Relaxed point defects in TiGeSi10N16 (Pm)

Each is one defect in a periodic cell, named by the atoms that it adds and removes. Nearby atoms may have rearranged, and its site needn't be the most stable one. Unless it was free, the lattice is the bulk crystal's, which may come from another functional.

One interstitial Ge atom (Ge5N64Si40Ti4, charge +1, atomic moments summing to 0.8 μB), loosely relaxed in r2SCAN:
113
Lattice="3.8685 5.8805 -6.6223 3.8685 -5.8805 -6.6223 -11.6719 0 -6.6357" pbc="T T T"
Ge -3.688 0.01 -17.238
N -1.012 0.008 -15.48
N -3.772 0.015 -15.437
N 3.742 0.008 -15.424
N -6.626 -1.505 -15.268
N -6.624 1.518 -15.264
Ti -5.592 0.009 -14.853
Ti -5.608 -3.015 -14.839
Ti -5.6 3.034 -14.83
Si 2.153 0.008 -14.742
Si -2.401 -2.936 -14.436
Si -2.391 0.01 -14.412
Si 5.075 0.005 -14.356
Si -2.401 2.954 -14.438
N -2.356 -1.468 -13.476
N -2.356 1.487 -13.475
N -5.156 -2.945 -13.009
N -5.163 0.01 -13.004
N 2.334 0.007 -13.01
N -5.155 2.964 -12.998
Si -5.164 -4.395 -12.097
Si -5.155 -1.467 -12.124
Si 2.344 -1.462 -12.064
Si -5.154 1.485 -12.121
Si 2.344 1.477 -12.064
Si -5.165 4.415 -12.092
Si -2.216 -4.402 -11.741
Si -2.215 -1.465 -11.738
Si -2.215 1.482 -11.738
Si -2.215 4.419 -11.74
Si 5.338 -1.462 -11.641
Si 5.339 1.477 -11.642
N -6.693 -1.49 -11.358
N -6.693 1.505 -11.354
N -6.699 -4.409 -11.297
N -1.403 -2.937 -11.262
N -1.406 0.009 -11.268
N -1.403 2.954 -11.261
N -6.692 4.428 -11.28
N 6.157 0.007 -11.126
N -3.814 -4.42 -11.046
N -3.809 -1.473 -11.049
N 0.961 -1.462 -11.015
N 3.728 -1.464 -11.021
N -3.808 1.487 -11.046
N 0.961 1.478 -11.014
N 3.729 1.479 -11.021
N -3.811 4.439 -11.044
Ge -7.488 0.007 -10.763
Ge -7.554 -2.927 -10.669
Ge -7.548 2.945 -10.662
Si 0.161 -2.932 -10.51
Si 0.158 0.008 -10.518
Si 0.161 2.948 -10.51
Si -4.066 -4.403 -9.329
Si -4.027 -1.471 -9.335
Si 3.464 -1.461 -9.308
Si -4.026 1.488 -9.334
Si 3.469 1.477 -9.306
Si -4.065 4.419 -9.327
N -7.427 0.003 -8.951
N -7.652 -2.919 -8.852
N -4.874 -2.928 -8.868
N -4.874 2.944 -8.866
N -0.083 -2.943 -8.785
N 2.626 -2.916 -8.833
N -4.772 0.009 -8.829
N -0.069 0.009 -8.791
N 2.679 0.008 -8.796
N -7.652 2.938 -8.846
N 2.631 2.933 -8.83
N -0.082 2.961 -8.784
N -2.509 -4.4 -8.577
N -2.469 -1.47 -8.59
N -2.468 1.487 -8.59
N -2.51 4.415 -8.573
Ti -9.177 -0.003 -8.365
Si -1.68 -2.94 -8.124
Si -1.67 0.009 -8.131
Si -1.678 2.954 -8.121
Si -6.158 0.007 -7.808
Si 1.287 -2.925 -7.737
Si 1.305 0.009 -7.743
Si 1.288 2.942 -7.736
Ge -11.428 0.028 -7.029
N -6.216 -1.458 -6.857
N -6.218 1.474 -6.858
N 1.347 -4.407 -6.778
N 1.356 -1.456 -6.78
N 1.356 1.473 -6.776
N 1.343 4.421 -6.775
N -1.538 -2.937 -6.389
N -9.103 0.009 -6.417
N -1.538 0.008 -6.393
N -1.534 2.949 -6.385
Si -1.525 -1.464 -5.461
Si -1.52 1.478 -5.454
Si 1.486 -1.462 -5.044
Si 1.49 1.477 -5.041
N -5.27 0.009 -4.657
N 2.298 -2.927 -4.547
N 2.312 0.008 -4.49
N 2.298 2.942 -4.533
N -2.893 -1.46 -4.381
N -0.131 -1.461 -4.42
N -2.891 1.476 -4.38
N -0.124 1.472 -4.405
Si -3.715 0.008 -3.9
Si -0.472 -1.484 -2.74
Si -0.475 1.495 -2.724
N -1.284 0.003 -2.205
N 1.012 -1.359 -1.876
N 0.982 1.366 -1.8

N in place of one Ti atom (Ge4N65Si40Ti3, charge +1), loosely relaxed in r2SCAN:
112
Lattice="3.8685 5.8805 -6.6223 3.8685 -5.8805 -6.6223 -11.6719 0 -6.6357" pbc="T T T"
Ge -3.691 -0.004 -17.189
N -0.968 -0.004 -15.501
N -3.816 -0.084 -15.431
N 3.826 0.002 -15.411
Ti -5.475 -2.767 -14.915
N -6.716 -1.146 -14.89
N -6.705 1.171 -14.9
Ti -5.508 2.813 -14.904
Si 2.222 -0.001 -14.738
Si -2.342 -2.956 -14.457
Si -2.429 -0.022 -14.514
Si -2.355 2.929 -14.461
N -6.349 0.01 -14.351
Si 5.204 0.009 -14.358
N -2.335 -1.487 -13.515
N -2.35 1.457 -13.524
N -5.488 0.005 -13.293
N -5.165 -2.969 -13.073
N -5.166 2.973 -13.07
N 2.382 -0.002 -12.99
Si -5.228 -1.519 -12.196
Si -5.224 1.519 -12.198
Si -5.179 -4.429 -12.124
Si -5.178 4.433 -12.126
Si 2.385 -1.475 -12.047
Si 2.383 1.472 -12.048
Si -2.206 -4.418 -11.758
Si -2.213 -1.474 -11.791
Si -2.214 1.455 -11.798
Si -2.207 4.401 -11.762
Si 5.386 -1.442 -11.669
Si 5.383 1.457 -11.669
N -6.714 -1.465 -11.366
N -6.711 1.463 -11.368
N -6.68 -4.429 -11.299
N -1.408 -2.937 -11.274
N -1.405 -0.007 -11.291
N -1.407 2.92 -11.282
N -6.684 4.429 -11.316
N -3.857 -1.42 -11.155
N 6.204 0.008 -11.221
N -3.856 1.41 -11.157
N -3.803 -4.404 -11.076
N -3.802 4.396 -11.078
N 0.987 -1.471 -11.006
N 3.783 -1.459 -10.964
N 0.986 1.465 -11.007
N 3.78 1.467 -10.965
Ge -7.527 -2.957 -10.707
Ge -7.551 0.001 -10.689
Ge -7.516 2.957 -10.705
Si 0.162 -2.939 -10.522
Si 0.159 -0.003 -10.522
Si 0.161 2.932 -10.524
Si -4.032 -4.424 -9.354
Si -4.059 -1.471 -9.399
Si -4.056 1.462 -9.4
Si -4.029 4.417 -9.356
Si 3.431 -1.406 -9.274
Si 3.432 1.424 -9.275
N -7.603 -2.921 -8.878
N -4.848 -2.943 -8.909
N -7.613 -0.025 -8.87
N -4.862 -0.004 -8.915
N -7.586 2.842 -8.876
N -4.84 2.935 -8.91
N -0.058 -2.929 -8.794
N 2.734 -2.904 -8.751
N -0.103 0.002 -8.795
N 2.585 0.01 -8.809
N -0.056 2.933 -8.795
N 2.739 2.924 -8.751
N -10.4 -1.549 -8.691
N -10.393 1.602 -8.695
N -2.469 -4.417 -8.586
N -2.5 -1.479 -8.624
N -2.498 1.475 -8.624
N -2.467 4.413 -8.588
Ti -9.416 0.023 -8.272
Si -1.667 -2.942 -8.131
Si -1.704 -0.002 -8.142
Si -1.666 2.939 -8.132
Si -6.232 -0.01 -7.832
Si 1.307 -2.927 -7.728
Si 1.236 0.008 -7.711
Si 1.31 2.943 -7.728
N -6.191 -1.48 -6.882
N -6.183 1.458 -6.877
N 1.346 -4.396 -6.782
N 1.337 -1.462 -6.767
N 1.339 1.479 -6.766
N 1.348 4.412 -6.783
N -1.513 -2.942 -6.385
N -9.023 0.003 -6.421
N -1.539 -0.001 -6.398
N -1.512 2.94 -6.385
Si -1.51 -1.47 -5.442
Si -1.508 1.468 -5.441
Si 1.485 -1.47 -5.025
Si 1.488 1.487 -5.023
N -5.262 -0.009 -4.653
N 2.311 0.008 -4.554
N 2.309 -2.951 -4.525
N 2.318 2.968 -4.524
N -2.893 -1.477 -4.386
N -0.125 -1.468 -4.392
N -2.892 1.471 -4.386
N -0.123 1.478 -4.391
Si -3.701 -0.003 -3.895
Si -0.34 -1.475 -2.671
Si -0.336 1.502 -2.669
N -1.111 0.013 -2.132

N in place of one Ti atom (Ge4N65Si40Ti3, charge +3), loosely relaxed in r2SCAN:
112
Lattice="3.8685 5.8805 -6.6223 3.8685 -5.8805 -6.6223 -11.6719 0 -6.6357" pbc="T T T"
Ge -3.69 0.079 -17.308
N -3.778 -2.815 -15.513
N -0.985 0.02 -15.544
N -3.691 0.818 -15.489
N -3.595 2.349 -15.535
N 3.82 0 -15.41
Ti -5.578 -2.842 -14.927
N -6.697 -1.168 -14.903
N -6.734 1.139 -14.868
Ti -5.506 2.69 -14.898
Si 2.219 0.006 -14.735
Si -2.384 -2.895 -14.487
N -6.334 -0.019 -14.352
Si -2.315 0.128 -14.449
Si -2.217 2.916 -14.41
Si 5.195 -0.016 -14.35
N -2.418 -1.381 -13.569
N -2.205 1.51 -13.432
N -5.456 -0.009 -13.285
N -5.154 -2.961 -13.107
N -5.182 2.957 -13.067
N 2.372 0.005 -12.988
Si -5.146 -4.439 -12.204
Si -5.203 -1.526 -12.207
Si -5.224 1.51 -12.165
Si -5.172 4.434 -12.122
Si 2.372 -1.47 -12.049
Si 2.369 1.476 -12.048
Si -2.202 -4.395 -11.805
Si -2.216 -1.432 -11.803
Si -2.203 4.417 -11.75
Si 5.363 -1.468 -11.656
Si 5.361 1.442 -11.653
Si -2.187 1.485 -11.705
N -6.712 -4.425 -11.507
N -1.402 -2.908 -11.343
N -6.687 -1.474 -11.339
N -1.399 0.002 -11.261
N -6.714 1.469 -11.328
N -3.85 -1.405 -11.165
N 6.189 -0.014 -11.155
N -1.405 2.959 -11.229
N -6.669 4.46 -11.229
N -3.805 -4.397 -11.12
N -3.853 1.427 -11.136
N -3.806 4.406 -11.081
N 0.99 -1.462 -10.992
N 3.771 -1.465 -10.961
N 0.989 1.476 -10.985
N 3.772 1.454 -10.956
Ge -7.509 -2.986 -10.813
Ge -7.565 -0.011 -10.701
Ge -7.557 2.967 -10.717
Si 0.157 -2.929 -10.531
Si 0.171 0.003 -10.498
Si 0.176 2.95 -10.493
Si -4.002 -4.405 -9.403
Si -4.033 -1.441 -9.409
Si -4.061 1.48 -9.375
Si -4.027 4.42 -9.358
Si 3.401 -1.434 -9.283
Si 3.39 1.401 -9.278
N -4.819 -2.922 -8.941
N -7.627 -0.18 -8.882
N -4.869 0.009 -8.918
N -4.867 2.957 -8.907
N -0.06 -2.932 -8.797
N -0.101 0.004 -8.777
N 2.58 -0.021 -8.791
N -0.06 2.937 -8.771
N 2.744 -2.937 -8.734
N -10.4 -1.684 -8.668
N -10.41 1.498 -8.697
N 2.718 2.893 -8.735
N -2.47 -4.41 -8.604
N -2.493 -1.467 -8.624
N -2.504 1.486 -8.615
N -2.48 4.425 -8.582
Ti -9.45 -0.079 -8.299
Si -1.666 -2.934 -8.128
Si -1.702 0.008 -8.129
Si -1.671 2.949 -8.12
Si -6.239 -0.011 -7.851
Si 1.302 -2.951 -7.72
Si 1.23 -0.013 -7.69
Si 1.298 2.924 -7.703
N -6.208 -1.489 -6.899
N -6.25 1.49 -6.933
N 1.355 -4.42 -6.764
N 1.346 -1.489 -6.752
N 1.353 4.398 -6.761
N 1.343 1.456 -6.749
N -9.013 -0.032 -6.46
N -1.52 -2.941 -6.383
N -1.543 -0.001 -6.389
N -1.521 2.945 -6.377
Si -1.514 -1.469 -5.437
Si -1.52 1.47 -5.441
Si 1.473 -1.491 -5.016
Si 1.467 1.459 -5.016
N -5.259 0.016 -4.694
N 2.317 -2.971 -4.481
N 2.297 -0.018 -4.525
N 2.288 2.945 -4.503
N -2.888 -1.466 -4.372
N -0.126 -1.494 -4.378
N -2.897 1.481 -4.38
N -0.137 1.459 -4.386
Si -3.702 0.008 -3.897
Si -0.359 -1.525 -2.664
Si -0.364 1.454 -2.673
N -1.112 -0.032 -2.116

N in place of one Ti atom (Ge4N65Si40Ti3, charge -1), loosely relaxed in r2SCAN:
112
Lattice="3.8685 5.8805 -6.6223 3.8685 -5.8805 -6.6223 -11.6719 0 -6.6357" pbc="T T T"
Ge -3.692 -0.002 -17.195
N -3.752 -0.019 -15.454
N -0.955 -0.002 -15.409
N 3.832 -0.001 -15.449
N -6.205 0.004 -15.031
Ti -5.525 -2.699 -14.801
Si 2.219 -0.002 -14.797
Ti -5.537 2.71 -14.802
Si -2.395 -2.93 -14.402
Si -2.466 -0.005 -14.434
Si 5.221 0.001 -14.408
Si -2.398 2.923 -14.403
N -2.351 1.474 -13.451
N -2.349 -1.481 -13.449
N 2.333 -0.003 -13.059
N -5.181 -2.916 -12.981
N -5.182 2.912 -12.982
N -5.087 -0.003 -12.897
Si -5.203 -4.404 -12.099
Si 2.35 -1.472 -12.124
Si -5.162 -1.407 -12.081
Si -5.162 1.403 -12.083
Si 2.349 1.467 -12.125
Si -5.203 4.401 -12.101
Si -2.241 -4.413 -11.725
Si -2.238 -1.475 -11.725
Si 5.382 -1.455 -11.718
Si -2.239 1.468 -11.726
Si 5.381 1.454 -11.718
Si -2.241 4.406 -11.726
N -6.706 -4.42 -11.289
N -1.402 -2.951 -11.264
N -1.412 -0.003 -11.257
N 6.202 0 -11.28
N -1.403 2.944 -11.266
N -6.708 4.417 -11.297
N -6.68 -1.487 -11.232
N -6.681 1.483 -11.235
N 3.74 -1.466 -11.093
N 3.739 1.461 -11.093
N -3.83 -4.42 -11.034
N -3.799 -1.524 -10.994
N 0.974 -1.472 -11.049
N -3.799 1.517 -10.995
N 0.974 1.467 -11.049
N -3.831 4.414 -11.035
Ge -7.543 -2.957 -10.652
Ge -7.527 -0.001 -10.66
Ge -7.541 2.954 -10.653
Si 0.165 -2.945 -10.548
Si 0.152 -0.002 -10.535
Si 0.164 2.94 -10.549
Si 3.364 -1.427 -9.418
Si 3.361 1.427 -9.419
Si -4.061 -4.424 -9.313
Si -4.06 -1.483 -9.308
Si -4.06 1.478 -9.309
Si -4.06 4.419 -9.314
N 2.53 0 -8.922
N -4.861 -2.952 -8.814
N -7.651 -2.943 -8.819
N -0.054 -2.927 -8.821
N 2.701 -2.922 -8.834
N -7.645 -0.004 -8.831
N -4.859 -0.002 -8.822
N -0.107 -0.001 -8.809
N -7.645 2.927 -8.82
N -4.86 2.947 -8.815
N -0.054 2.925 -8.822
N 2.701 2.924 -8.835
N -10.403 -1.593 -8.651
N 4.919 -1.159 -8.668
N 4.917 1.165 -8.668
N -10.401 1.607 -8.651
N -2.458 -4.406 -8.615
N -2.491 -1.472 -8.564
N -2.49 1.468 -8.565
N -2.458 4.401 -8.616
Si -1.658 -2.936 -8.153
Ti -9.442 0.005 -8.225
Si -1.658 2.932 -8.154
Si -1.692 -0.002 -8.127
Si 1.319 -2.932 -7.771
Si -6.271 -0.003 -7.795
Si 1.253 0 -7.757
Si 1.319 2.934 -7.771
N 1.359 -4.405 -6.839
N -6.238 -1.472 -6.841
N 1.352 -1.466 -6.807
N -6.235 1.466 -6.84
N 1.352 1.467 -6.807
N 1.359 4.406 -6.839
N -1.517 -2.937 -6.416
N -9.05 -0.001 -6.378
N -1.503 -0.003 -6.393
N -1.516 2.931 -6.416
Si -1.485 -1.475 -5.454
Si -1.485 1.469 -5.453
Si 1.514 -1.477 -5.058
Si 1.515 1.477 -5.058
N 2.319 -2.96 -4.593
N -5.275 -0.004 -4.643
N 2.332 0 -4.587
N 2.321 2.959 -4.593
N -2.884 -1.473 -4.419
N -0.099 -1.479 -4.414
N -2.884 1.468 -4.419
N -0.098 1.475 -4.414
Si -3.697 -0.002 -3.93
Si -0.307 -1.494 -2.687
Si -0.304 1.497 -2.686
N -1.1 0.002 -2.18

N in place of one Ti atom (Ge4N65Si40Ti3, charge -3), loosely relaxed in r2SCAN:
112
Lattice="3.8685 5.8805 -6.6223 3.8685 -5.8805 -6.6223 -11.6719 0 -6.6357" pbc="T T T"
Ge -3.821 0.011 -17.068
N -1.01 -0.007 -15.409
N 3.806 -0.007 -15.449
N -6.595 -1.481 -15.304
N -3.863 0.054 -15.193
Ti -5.509 2.485 -14.858
Ti -5.634 -2.87 -14.835
Si 2.201 -0.018 -14.812
Si -2.433 -2.944 -14.404
Si 5.202 0.021 -14.366
N -4.951 0.579 -14.375
Si -2.422 2.945 -14.411
Si -2.379 0.011 -14.327
N -2.332 -1.489 -13.426
N -2.318 1.5 -13.413
N 2.23 -0.039 -13.091
N -4.921 0.074 -13.013
N -5.231 -2.966 -12.94
N -5.267 2.954 -12.911
Si -5.183 -1.45 -12.175
Si 2.24 1.455 -12.204
Si 2.363 -1.471 -12.093
Si -5.255 -4.421 -12.043
Si -5.149 1.509 -12.045
Si -5.277 4.414 -12.042
Si -2.262 -4.416 -11.71
Si -2.259 -1.48 -11.697
Si 5.377 -1.469 -11.715
Si -2.244 1.484 -11.684
Si -2.279 4.417 -11.71
Si 5.313 1.493 -11.411
N -6.651 -1.423 -11.272
N 6.237 -0.031 -11.335
N -1.434 -2.952 -11.234
N -1.445 -0.007 -11.245
N 3.573 1.426 -11.222
N -6.663 1.46 -11.222
N -1.443 2.965 -11.233
N -6.687 -4.446 -11.094
N 0.947 -1.474 -11.065
N 3.752 -1.477 -11.076
N 0.881 1.469 -11.109
N -6.692 4.467 -11.059
N -3.849 -4.419 -11.012
N -3.855 -1.461 -11.032
N -3.812 1.5 -10.954
N -3.864 4.424 -11.011
Ge -7.551 -2.905 -10.692
Ge -7.564 0.005 -10.642
Si 0.141 -0.007 -10.557
Ge -7.558 2.94 -10.626
Si 0.145 2.947 -10.55
Si 0.165 -2.947 -10.537
Si 3.478 1.461 -9.502
N 5.143 1.641 -9.516
Si -4.081 -4.412 -9.308
Si -4.077 -1.462 -9.324
Si 3.556 -1.474 -9.319
Si -4.058 1.472 -9.261
Si -4.079 4.399 -9.305
N 2.66 -2.957 -8.864
N 2.701 0.015 -8.864
N 2.679 2.903 -8.86
N -7.636 -2.928 -8.849
N -4.858 -2.932 -8.801
N -0.073 -2.946 -8.825
N -7.656 -0.028 -8.827
N -4.868 0.001 -8.792
N -0.069 0.009 -8.839
N -7.644 2.933 -8.814
N -4.859 2.934 -8.775
N -0.073 2.932 -8.831
N -10.476 1.42 -8.676
N -2.486 -4.418 -8.621
N -10.444 -1.599 -8.575
N -2.479 -1.458 -8.64
N -2.477 1.46 -8.561
N -2.48 4.389 -8.636
Si -1.673 -2.935 -8.184
Ti -9.484 -0.093 -8.172
Si -1.653 -0.009 -8.143
Si -1.66 2.935 -8.145
Si 1.322 -2.981 -7.751
Si -6.306 -0.004 -7.788
Si 1.334 0.003 -7.812
Si 1.323 2.936 -7.794
N 1.309 -1.454 -6.867
N 1.319 -4.418 -6.785
N -6.255 -1.468 -6.825
N -6.251 1.463 -6.823
N 1.329 1.466 -6.843
N 1.326 4.392 -6.841
N -1.617 -2.922 -6.458
N -1.521 -0.017 -6.408
N -1.536 2.934 -6.414
N -9.115 -0.006 -6.306
Si -1.482 -1.49 -5.459
Si -1.496 1.462 -5.47
Si 1.531 -1.465 -5.138
Si 1.501 1.47 -5.101
N 2.434 -2.883 -4.819
N 2.341 0.01 -4.654
N 2.347 2.926 -4.654
N -5.298 -0.004 -4.628
N -2.902 -1.476 -4.437
N -0.077 -1.507 -4.436
N -2.911 1.463 -4.447
N -0.111 1.457 -4.442
Si -3.702 -0.008 -3.921
Si -0.299 -1.524 -2.682
Si -0.367 1.452 -2.706
N -1.176 -0.037 -2.226

N in place of one Ti atom (Ge4N65Si40Ti3, charge +2, atomic moments summing to 0.7 μB), loosely relaxed in r2SCAN:
112
Lattice="3.8685 5.8805 -6.6223 3.8685 -5.8805 -6.6223 -11.6719 0 -6.6357" pbc="T T T"
Ge -3.686 -0.002 -17.28
N -0.944 -0.002 -15.509
N -3.743 2.846 -15.499
N -3.769 -0.042 -15.437
N 3.823 0.001 -15.414
Ti -5.533 -2.796 -14.898
N -6.701 -1.152 -14.894
N -6.693 1.16 -14.902
Ti -5.539 2.814 -14.895
Si 2.223 -0.002 -14.739
Si -2.34 -2.934 -14.461
Si -2.325 -0.009 -14.465
Si -2.347 2.925 -14.464
N -6.328 0.003 -14.353
Si 5.197 0.004 -14.358
N -2.326 -1.47 -13.509
N -2.339 1.457 -13.515
N -5.482 0.002 -13.279
N -5.179 -2.969 -13.067
N -5.177 2.969 -13.066
N 2.38 -0.002 -12.993
Si -5.227 -1.519 -12.184
Si -5.226 1.518 -12.186
Si -5.168 -4.431 -12.128
Si 2.38 -1.475 -12.051
Si 2.38 1.471 -12.052
Si -5.168 4.432 -12.13
Si -2.201 -4.412 -11.769
Si -2.211 -1.47 -11.772
Si -2.213 1.461 -11.776
Si -2.201 4.405 -11.771
Si 5.375 -1.452 -11.67
Si 5.375 1.458 -11.67
N -6.675 -4.422 -11.301
N -1.405 -2.934 -11.28
N -6.711 -1.466 -11.346
N -1.403 -0.003 -11.286
N -6.711 1.466 -11.349
N -1.404 2.926 -11.286
N -6.678 4.422 -11.313
N -3.857 -1.419 -11.151
N 6.201 0.004 -11.205
N -3.857 1.412 -11.152
N -3.798 -4.402 -11.083
N -3.798 4.397 -11.084
N 0.989 -1.47 -11.003
N 3.78 -1.46 -10.966
N 0.988 1.466 -11.004
N 3.78 1.461 -10.967
Ge -7.54 -2.955 -10.712
Ge -7.562 0.001 -10.692
Ge -7.537 2.956 -10.713
Si 0.166 -2.939 -10.521
Si 0.165 -0.002 -10.518
Si 0.165 2.934 -10.523
Si -4.013 -4.413 -9.363
Si -4.054 -1.467 -9.393
Si -4.053 1.462 -9.394
Si -4.011 4.409 -9.364
Si 3.421 -1.412 -9.281
Si 3.422 1.418 -9.283
N -4.848 -2.943 -8.914
N -7.621 -0.001 -8.869
N -4.864 -0.002 -8.913
N -4.845 2.938 -8.915
N -7.603 3.023 -8.876
N -0.054 -2.93 -8.793
N -0.1 0 -8.794
N 2.59 0.004 -8.8
N -0.053 2.931 -8.794
N 2.738 -2.909 -8.747
N -10.411 -1.554 -8.69
N -10.41 1.575 -8.691
N 2.741 2.917 -8.747
N -2.462 -4.414 -8.59
N -2.497 -1.479 -8.625
N -2.496 1.475 -8.626
N -2.461 4.41 -8.591
Ti -9.429 0.009 -8.273
Si -1.661 -2.94 -8.13
Si -1.7 -0.002 -8.14
Si -1.66 2.936 -8.13
Si -6.232 -0.003 -7.835
Si 1.308 -2.931 -7.725
Si 1.235 0.003 -7.707
Si 1.309 2.938 -7.725
N -6.207 -1.482 -6.896
N -6.203 1.475 -6.894
N 1.351 -4.402 -6.78
N 1.341 -1.467 -6.765
N 1.341 1.474 -6.764
N 1.351 4.41 -6.78
N -1.514 -2.944 -6.385
N -9.031 0.001 -6.422
N -1.542 -0.002 -6.398
N -1.513 2.94 -6.385
Si -1.514 -1.471 -5.445
Si -1.513 1.467 -5.445
Si 1.477 -1.472 -5.027
Si 1.478 1.479 -5.026
N -5.259 -0.004 -4.672
N 2.303 -2.954 -4.518
N 2.302 0.003 -4.544
N 2.306 2.96 -4.518
N -2.893 -1.476 -4.385
N -0.13 -1.473 -4.393
N -2.892 1.472 -4.385
N -0.129 1.474 -4.393
Si -3.701 -0.002 -3.897
Si -0.356 -1.48 -2.678
Si -0.356 1.49 -2.677
N -1.12 0.005 -2.133

N in place of one Ti atom (Ge4N65Si40Ti3, charge -2, atomic moments summing to 0.7 μB), loosely relaxed in r2SCAN:
112
Lattice="3.8685 5.8805 -6.6223 3.8685 -5.8805 -6.6223 -11.6719 0 -6.6357" pbc="T T T"
Ge -3.798 0.019 -17.105
N -1.017 -0.013 -15.431
N 3.805 -0.006 -15.437
N -6.599 -1.462 -15.28
N -3.852 0.006 -15.188
Ti -5.562 2.619 -14.91
Ti -5.636 -2.864 -14.85
Si 2.201 -0.019 -14.798
Si -2.424 -2.954 -14.412
Si 5.195 0.021 -14.353
N -4.883 0.553 -14.398
Si -2.416 2.945 -14.42
Si -2.339 -0.016 -14.315
N -2.32 -1.502 -13.422
N -2.326 1.488 -13.43
N 2.248 -0.034 -13.075
N -4.974 0.073 -13.069
N -5.221 -2.968 -12.955
N -5.277 2.954 -12.956
Si -5.166 -1.47 -12.175
Si 2.258 1.459 -12.183
Si -5.237 -4.421 -12.053
Si 2.362 -1.473 -12.085
Si -5.182 1.523 -12.063
Si -5.268 4.414 -12.062
Si -2.251 -4.422 -11.712
Si -2.238 -1.489 -11.69
Si 5.37 -1.471 -11.703
Si -2.24 1.478 -11.692
Si -2.27 4.412 -11.717
Si 5.316 1.486 -11.413
N -6.646 -1.41 -11.297
N 6.236 -0.031 -11.307
N -1.427 -2.96 -11.228
N -1.438 -0.007 -11.247
N 3.592 1.447 -11.182
N -6.679 1.467 -11.238
N -1.442 2.956 -11.239
N -6.678 -4.436 -11.106
N 0.95 -1.477 -11.055
N 3.75 -1.473 -11.06
N 0.896 1.467 -11.093
N -6.691 4.463 -11.082
N -3.842 -4.423 -11.019
N -3.845 -1.455 -11.045
N -3.829 1.479 -10.996
N -3.863 4.409 -11.029
Ge -7.541 -2.895 -10.703
Ge -7.572 0.009 -10.651
Ge -7.569 2.944 -10.627
Si 0.171 -2.95 -10.524
Si 0.149 -0.008 -10.547
Si 0.147 2.943 -10.544
Si 3.47 1.454 -9.462
N 5.15 1.58 -9.422
Si -4.073 -4.414 -9.315
Si -4.073 -1.466 -9.33
Si 3.549 -1.472 -9.306
Si -4.06 1.464 -9.286
Si -4.074 4.391 -9.32
N 2.66 -2.955 -8.852
N -7.64 -2.928 -8.859
N -0.072 -2.95 -8.811
N -4.863 -2.937 -8.819
N -7.654 -0.016 -8.835
N -4.872 -0.004 -8.814
N -0.073 0.005 -8.829
N 2.693 0.011 -8.847
N -4.863 2.927 -8.801
N -0.075 2.933 -8.824
N 2.684 2.909 -8.84
N -7.64 2.957 -8.818
N -2.49 -4.422 -8.614
N -10.449 -1.567 -8.615
N -2.482 -1.464 -8.641
N -2.482 1.46 -8.581
N -2.485 4.392 -8.633
Si -1.674 -2.939 -8.176
Ti -9.476 -0.061 -8.184
Si -1.66 -0.009 -8.146
Si -1.665 2.934 -8.144
Si -6.298 -0.005 -7.795
Si 1.325 -0.001 -7.797
Si 1.317 2.937 -7.782
Si 1.321 -2.98 -7.738
N 1.329 -4.417 -6.764
N -6.255 -1.472 -6.835
N 1.316 -1.457 -6.85
N -6.246 1.458 -6.829
N 1.329 1.466 -6.833
N 1.33 4.394 -6.827
N -1.611 -2.927 -6.45
N -1.531 -0.015 -6.41
N -1.54 2.934 -6.412
N -9.111 -0.003 -6.321
Si -1.495 -1.488 -5.462
Si -1.503 1.461 -5.47
Si 1.518 -1.465 -5.122
Si 1.492 1.47 -5.093
N 2.412 -2.884 -4.755
N -5.295 -0.01 -4.63
N 2.331 0.009 -4.639
N 2.336 2.927 -4.635
N -2.904 -1.478 -4.428
N -0.092 -1.499 -4.434
N -2.909 1.459 -4.435
N -0.119 1.458 -4.438
Si -3.702 -0.01 -3.911
Si -0.33 -1.509 -2.691
Si -0.379 1.457 -2.707
N -1.183 -0.029 -2.215
N 1.189 1.432 -2.042
